Relaxed surfaces of ZrScN2 (P4/nmm)

Miller indices refer to the conventional cell with roughly a = 3.2 Å, c = 9.1 Å. A slab's termination, or an adsorbate's site, needn't be the most stable one. Unless it was free, the lattice is the bulk crystal's, which may come from another functional.

A (001) slab (8 N, 4 Sc and 4 Zr atoms), relaxed in r2SCAN:
16
Lattice="3.2117 0 0 0 3.2117 0 0 0 30.8087" pbc="T T F"
N 0.803 0.803 7.481
Zr 2.409 2.409 7.607
N 2.409 2.409 9.707
Sc 0.803 0.803 9.804
N 0.803 0.803 11.999
Sc 2.409 2.409 11.968
Zr 0.803 0.803 14.216
N 2.409 2.409 14.248
N 0.803 0.803 16.56
Zr 2.409 2.409 16.593
Sc 0.803 0.803 18.841
N 2.409 2.409 18.81
Sc 2.409 2.409 21.005
N 0.803 0.803 21.101
Zr 0.803 0.803 23.202
N 2.409 2.409 23.328

A (110) slab (20 N, 10 Sc and 10 Zr atoms), relaxed in r2SCAN:
40
Lattice="4.542 0 0 0 9.0785 0 0 0 24.0841" pbc="T T F"
N 2.271 1.155 7.483
N 0 3.393 7.535
N 2.271 5.685 7.535
N 0 7.923 7.483
Zr 0 1.182 7.603
Sc 2.271 3.44 7.594
Sc 0 5.639 7.594
Zr 2.271 7.896 7.603
N 0 1.182 9.737
N 2.271 3.413 9.75
N 0 5.665 9.75
N 2.271 7.896 9.737
Zr 2.271 1.16 9.802
Sc 0 3.443 9.802
Sc 2.271 5.636 9.802
Zr 0 7.918 9.802
Zr 0 1.165 12.042
N 2.271 1.197 12.042
N 0 3.417 12.042
Sc 2.271 3.435 12.042
Sc 0 5.643 12.042
N 2.271 5.661 12.042
N 0 7.882 12.042
Zr 2.271 7.914 12.042
N 0 1.182 14.347
Zr 2.271 1.16 14.282
Sc 0 3.443 14.283
N 2.271 3.413 14.334
Sc 2.271 5.636 14.283
N 0 5.665 14.334
Zr 0 7.918 14.282
N 2.271 7.896 14.347
Zr 0 1.182 16.481
N 0 3.393 16.549
Sc 2.271 3.44 16.49
Sc 0 5.639 16.49
N 2.271 5.685 16.549
Zr 2.271 7.896 16.481
N 2.271 1.155 16.601
N 0 7.923 16.601
